Relaxed crystal structures

EuBi2 (Cmcm), relaxed in r2SCAN:
{"group": "Cmcm", "cell": {"a": 4.805, "b": 17.451, "c": 4.581}, "sites": [["Eu", "4c", 0, 0.1018, 0.25], ["Bi", "4c", 0, 0.4371, 0.25], ["Bi", "4c", 0, 0.7455, 0.25]]}

YbBi2 (Cmcm), relaxed in r2SCAN:
{"group": "Cmcm", "cell": {"a": 4.618, "b": 16.944, "c": 4.594}, "sites": [["Yb", "4c", 0, 0.1003, 0.25], ["Bi", "4c", 0, 0.4341, 0.25], ["Bi", "4c", 0, 0.7442, 0.25]]}

Lu5MoBi3 (P63/mcm), relaxed in r2SCAN:
{"group": "P6_3/mcm", "cell": {"a": 9.242, "c": 6.167}, "sites": [["Lu", "4d", "1/3", "2/3", 0], ["Lu", "6g", 0.2581, 0, 0.25], ["Bi", "6g", 0.6145, 0, 0.25], ["Mo", "2b", 0, 0, 0]]}

LuBi (Pm-3m), relaxed in r2SCAN:
{"group": "Pm-3m", "cell": {"a": 3.818}, "sites": [["Lu", "1a", 0, 0, 0], ["Bi", "1b", 0.5, 0.5, 0.5]]}

Lu3Hf2Bi3 (P63/mcm), relaxed in r2SCAN:
{"group": "P6_3/mcm", "cell": {"a": 8.822, "c": 5.957}, "sites": [["Hf", "4d", "1/3", "2/3", 0], ["Lu", "6g", 0.2494, 0, 0.25], ["Bi", "6g", 0.6101, 0, 0.25]]}

Lu5Hf2Bi5 (P4/mmm), relaxed in r2SCAN:
{"group": "P4/mmm", "cell": {"a": 4.363, "c": 17.412}, "sites": [["Hf", "2f", 0, 0.5, 0], ["Bi", "2g", 0, 0, 0.1322], ["Lu", "2h", 0.5, 0.5, 0.1514], ["Lu", "2g", 0, 0, 0.3223], ["Bi", "2h", 0.5, 0.5, 0.3233], ["Bi", "1b", 0, 0, 0.5], ["Lu", "1d", 0.5, 0.5, 0.5]]}
